Relaxed structures from a DFT study of Zn at the coincidence interface of Cu(111) with β-Si3N4(0001)

They can include metastable forms and reference structures, such as a clean host or a free molecule. Learned potentials proposed many of the starting structures, and made any amorphous part.

A slab (Cu59N32Si24Zn), relaxed in r2SCAN with the first 23 atoms held:
116
Lattice="7.5849 0 0 -3.7924 6.5687 0 0 0 37.65" pbc="T T F"
N 2.398 0.211 15.464
N 6.218 1.977 15.464
Si 0.215 2.674 15.516
N 0.006 4.386 15.549
N 2.779 4.402 15.464
Si -1.581 5.061 15.516
Si 1.384 5.423 15.516
Si 2.376 1.151 16.909
Si 5.415 1.488 16.909
N 1.024 2.183 16.947
N 3.798 2.197 16.91
Si 3.604 3.951 16.909
N -2.411 4.607 16.947
N 1.406 6.37 16.947
Cu 0.073 2.856 18.585
Cu -1.353 5.094 18.585
Cu 1.298 5.21 18.585
Cu 3.698 0.677 18.944
Cu 5.165 2.87 18.944
Cu 2.532 3.043 18.944
Cu 1.276 0.68 18.962
Cu 6.373 0.77 18.962
Cu 3.747 5.14 18.962
N 0.006 4.386 6.496
N 2.367 0.26 6.711
N 6.191 1.925 6.712
N 2.837 4.405 6.712
Si -0.025 2.71 6.966
Si 1.473 5.198 6.966
Si -1.43 5.252 6.966
Si 2.403 1.184 8.115
Si 5.373 1.495 8.116
Si 3.619 3.911 8.115
N 3.798 2.197 8.156
N 1.031 2.269 8.218
N -2.34 4.557 8.218
N 1.326 6.333 8.218
N 2.35 0.248 9.64
N 6.21 1.916 9.64
N 0.006 4.386 9.644
N 2.835 4.426 9.64
Si 0.184 2.659 9.695
Si -1.579 5.096 9.695
Si 1.413 5.404 9.695
Si 2.412 1.171 11.1
Si 5.38 1.509 11.1
N 1.013 2.193 11.131
N 3.798 2.197 11.11
Si 3.603 3.911 11.1
N -2.397 4.611 11.131
N 1.402 6.355 11.131
N 2.387 0.226 12.563
N 6.211 1.96 12.563
Si 0.203 2.672 12.588
N 0.006 4.386 12.588
N 2.797 4.404 12.563
Si -1.577 5.073 12.588
Si 1.392 5.414 12.588
Si 2.409 1.169 14.017
Si 5.383 1.507 14.017
N 1.01 2.185 14.037
N 3.798 2.196 14.043
Si 3.603 3.913 14.017
N -2.403 4.617 14.037
N 1.41 6.357 14.037
Cu 0.006 4.387 20.654
Cu -1.214 2.214 20.938
Cu 1.268 2.208 20.926
Cu -2.511 4.383 20.927
Cu 2.496 4.415 20.939
Cu -1.266 6.528 20.939
Cu 1.259 6.567 20.926
Cu 0.005 0.008 20.981
Cu 3.797 2.198 20.959
Cu 0.002 1.477 23.005
Cu 2.523 1.46 22.989
Cu 5.067 1.471 22.989
Cu -1.25 3.668 22.958
Cu 1.247 3.668 22.955
Cu 3.784 3.669 22.989
Cu -2.527 5.844 23.006
Cu 0 5.832 22.957
Cu 2.521 5.849 23.003
Cu 3.792 0.737 25.038
Cu -0.001 2.937 25.048
Cu 2.517 2.93 25.037
Cu 5.054 2.937 25.038
Cu -1.264 5.116 25.044
Cu 1.254 5.12 25.048
Cu 1.254 0.742 25.061
Cu 6.32 0.736 25.061
Cu 3.79 5.125 25.06
Cu -0.007 0.012 27.141
Cu 2.522 0.008 27.098
Cu 5.051 0.009 27.11
Cu -1.267 2.204 27.099
Cu 1.255 2.204 27.112
Cu 3.785 2.201 27.103
Cu -2.53 4.395 27.106
Cu -0.009 4.392 27.125
Cu 2.52 4.394 27.101
Cu 2.499 1.461 29.137
Cu 5.061 1.466 29.141
Cu 3.782 3.685 29.136
Cu -0.015 1.508 29.186
Cu -1.262 3.672 29.186
Cu 1.239 3.674 29.188
Cu -2.506 5.836 29.181
Cu -0.014 5.837 29.187
Cu 2.487 5.837 29.186
Cu 1.253 0.733 31.139
Cu 6.312 0.739 31.144
Cu 3.786 0.776 31.135
Cu 5.02 2.912 31.134
Cu 3.791 5.127 31.14
Zn 2.537 2.923 31.226

A slab (Cu59N32Si24Zn), relaxed in r2SCAN with the first 23 atoms held:
116
Lattice="7.5849 0 0 -3.7924 6.5687 0 0 0 37.65" pbc="T T F"
N 2.398 0.211 15.464
N 6.218 1.977 15.464
Si 0.215 2.674 15.516
N 0.006 4.386 15.549
N 2.779 4.402 15.464
Si -1.581 5.061 15.516
Si 1.384 5.423 15.516
Si 2.376 1.151 16.909
Si 5.415 1.488 16.909
N 1.024 2.183 16.947
N 3.798 2.197 16.91
Si 3.604 3.951 16.909
N -2.411 4.607 16.947
N 1.406 6.37 16.947
Cu 0.073 2.856 18.585
Cu -1.353 5.094 18.585
Cu 1.298 5.21 18.585
Cu 3.698 0.677 18.944
Cu 5.165 2.87 18.944
Cu 2.532 3.043 18.944
Cu 1.276 0.68 18.962
Cu 6.373 0.77 18.962
Cu 3.747 5.14 18.962
N 0.006 4.386 6.496
N 2.366 0.26 6.711
N 6.191 1.925 6.712
N 2.837 4.405 6.712
Si -0.025 2.71 6.966
Si 1.473 5.198 6.966
Si -1.431 5.251 6.966
Si 2.403 1.184 8.115
Si 5.373 1.495 8.115
Si 3.619 3.911 8.115
N 3.798 2.197 8.155
N 1.031 2.269 8.218
N -2.34 4.557 8.218
N 1.326 6.332 8.218
N 2.35 0.248 9.64
N 6.21 1.917 9.64
N 0.006 4.386 9.644
N 2.835 4.425 9.64
Si 0.184 2.659 9.694
Si -1.579 5.096 9.694
Si 1.413 5.404 9.694
Si 2.412 1.171 11.1
Si 5.38 1.509 11.1
N 1.013 2.192 11.131
N 3.798 2.197 11.11
Si 3.603 3.911 11.1
N -2.397 4.611 11.131
N 1.402 6.355 11.131
N 2.387 0.226 12.563
N 6.21 1.96 12.563
Si 0.203 2.672 12.588
N 0.006 4.386 12.589
N 2.797 4.404 12.563
Si -1.577 5.073 12.588
Si 1.392 5.414 12.588
Si 2.409 1.169 14.017
Si 5.383 1.508 14.017
N 1.01 2.185 14.037
N 3.798 2.197 14.043
Si 3.603 3.913 14.017
N -2.403 4.617 14.037
N 1.41 6.357 14.037
Cu 0.004 4.387 20.654
Cu -1.215 2.215 20.939
Cu 1.266 2.21 20.925
Cu -2.512 4.383 20.927
Cu 2.494 4.416 20.939
Cu -1.267 6.528 20.939
Cu 1.258 6.568 20.926
Cu 0.004 0.008 20.982
Cu 3.796 2.198 20.958
Cu -0.001 1.478 23.005
Cu 2.519 1.462 22.988
Cu 5.064 1.472 22.988
Cu -1.252 3.67 22.96
Cu 1.243 3.669 22.956
Cu 3.78 3.67 22.989
Cu -2.529 5.844 23.004
Cu -0.004 5.832 22.959
Cu 2.517 5.85 23.004
Cu 3.787 0.739 25.036
Cu 2.512 2.932 25.039
Cu 5.048 2.939 25.037
Cu -1.271 5.119 25.049
Cu 1.249 5.121 25.049
Cu 1.248 0.743 25.06
Cu 6.314 0.739 25.058
Cu -0.006 2.938 25.05
Cu 3.785 5.129 25.059
Cu 2.515 0.015 27.099
Cu 5.047 0.012 27.108
Cu 7.57 0.015 27.139
Cu 1.251 2.205 27.116
Cu 3.782 2.202 27.104
Cu 6.311 2.204 27.097
Cu -0.013 4.393 27.123
Cu 2.516 4.394 27.104
Cu 5.044 4.395 27.108
Cu 2.501 1.46 29.148
Cu 5.061 1.464 29.142
Cu 3.78 3.68 29.148
Cu -0.021 1.504 29.191
Cu -1.281 3.676 29.176
Cu -2.521 5.841 29.177
Cu -0.029 5.847 29.176
Cu 2.486 5.842 29.192
Zn 1.21 3.689 29.303
Cu 1.268 0.732 31.14
Cu 6.329 0.73 31.149
Cu 3.812 0.754 31.134
Cu 5.047 2.896 31.134
Cu 3.796 5.112 31.141
Cu 2.618 2.871 31.173

A slab (Cu60N32Si24Zn), relaxed in r2SCAN with the first 23 atoms held:
117
Lattice="7.5849 0 0 -3.7924 6.5687 0 0 0 37.65" pbc="T T F"
N 2.398 0.211 15.464
N 6.218 1.977 15.464
Si 0.215 2.674 15.516
N 0.006 4.386 15.549
N 2.779 4.402 15.464
Si -1.581 5.061 15.516
Si 1.384 5.423 15.516
Si 2.376 1.151 16.909
Si 5.415 1.488 16.909
N 1.024 2.183 16.947
N 3.798 2.197 16.91
Si 3.604 3.951 16.909
N -2.411 4.607 16.947
N 1.406 6.37 16.947
Cu 0.073 2.856 18.585
Cu -1.353 5.094 18.585
Cu 1.298 5.21 18.585
Cu 3.698 0.677 18.944
Cu 5.165 2.87 18.944
Cu 2.532 3.043 18.944
Cu 1.276 0.68 18.962
Cu 6.373 0.77 18.962
Cu 3.747 5.14 18.962
Zn 5.459 0.792 5.461
N -0.01 4.441 6.481
N 2.336 0.297 6.701
N 2.783 4.348 6.713
Si 1.527 5.396 6.68
N 6.224 2.02 6.76
Si 0.03 2.839 7.021
Si -1.434 5.282 6.966
Si 2.404 1.195 8.124
Si 3.587 3.921 8.097
Si 5.373 1.504 8.201
N 3.809 2.199 8.155
N 1.025 2.27 8.248
N -2.357 4.579 8.207
N 1.39 6.353 8.187
N 2.351 0.257 9.639
N 0.003 4.405 9.628
N 2.83 4.414 9.635
Si 1.425 5.416 9.638
N 6.22 1.952 9.668
Si 0.198 2.689 9.723
Si -1.586 5.103 9.687
Si 2.417 1.174 11.104
Si 5.382 1.506 11.117
N 1.021 2.2 11.146
N 3.803 2.199 11.112
Si 3.601 3.915 11.093
N -2.4 4.618 11.127
N 1.411 6.354 11.11
N 2.389 0.227 12.563
N 6.214 1.96 12.572
Si 0.205 2.676 12.598
N 0.005 4.389 12.584
N 2.798 4.405 12.56
Si -1.578 5.074 12.585
Si 1.394 5.417 12.572
Si 2.412 1.169 14.018
Si 5.382 1.505 14.021
N 1.013 2.186 14.042
N 3.799 2.198 14.044
Si 3.603 3.915 14.014
N -2.402 4.618 14.036
N 1.409 6.354 14.032
Cu 0.005 4.387 20.654
Cu -1.215 2.215 20.94
Cu 1.266 2.21 20.926
Cu -2.511 4.383 20.927
Cu 2.494 4.416 20.939
Cu -1.267 6.528 20.939
Cu 1.258 6.567 20.927
Cu 0.004 0.008 20.981
Cu 3.797 2.197 20.958
Cu 0.002 1.477 23.006
Cu 2.522 1.46 22.987
Cu 5.067 1.471 22.989
Cu -1.251 3.67 22.96
Cu 1.245 3.67 22.956
Cu 3.783 3.669 22.988
Cu -2.527 5.843 23.007
Cu -0.002 5.832 22.959
Cu 2.52 5.85 23.005
Cu 3.792 0.737 25.037
Cu -0.002 2.937 25.049
Cu 2.516 2.931 25.035
Cu 5.053 2.938 25.036
Cu 1.253 5.121 25.049
Cu 1.254 0.742 25.061
Cu 6.319 0.737 25.062
Cu -1.266 5.116 25.051
Cu 3.79 5.125 25.061
Cu 2.519 0.012 27.103
Cu 5.047 0.011 27.11
Cu 7.575 0.014 27.141
Cu -1.272 2.205 27.1
Cu 1.253 2.206 27.111
Cu 3.782 2.203 27.096
Cu -2.535 4.395 27.112
Cu -0.01 4.392 27.124
Cu 2.517 4.394 27.1
Cu 2.497 1.465 29.137
Cu 5.06 1.467 29.137
Cu 3.777 3.685 29.137
Cu -0.016 1.512 29.185
Cu -1.263 3.674 29.186
Cu 1.235 3.676 29.188
Cu -2.512 5.839 29.184
Cu -0.015 5.836 29.186
Cu 2.483 5.835 29.186
Cu 1.248 0.745 31.134
Cu 6.308 0.743 31.135
Cu 3.779 0.787 31.123
Cu 2.553 2.912 31.123
Cu 5.005 2.912 31.122
Cu 3.781 5.127 31.135
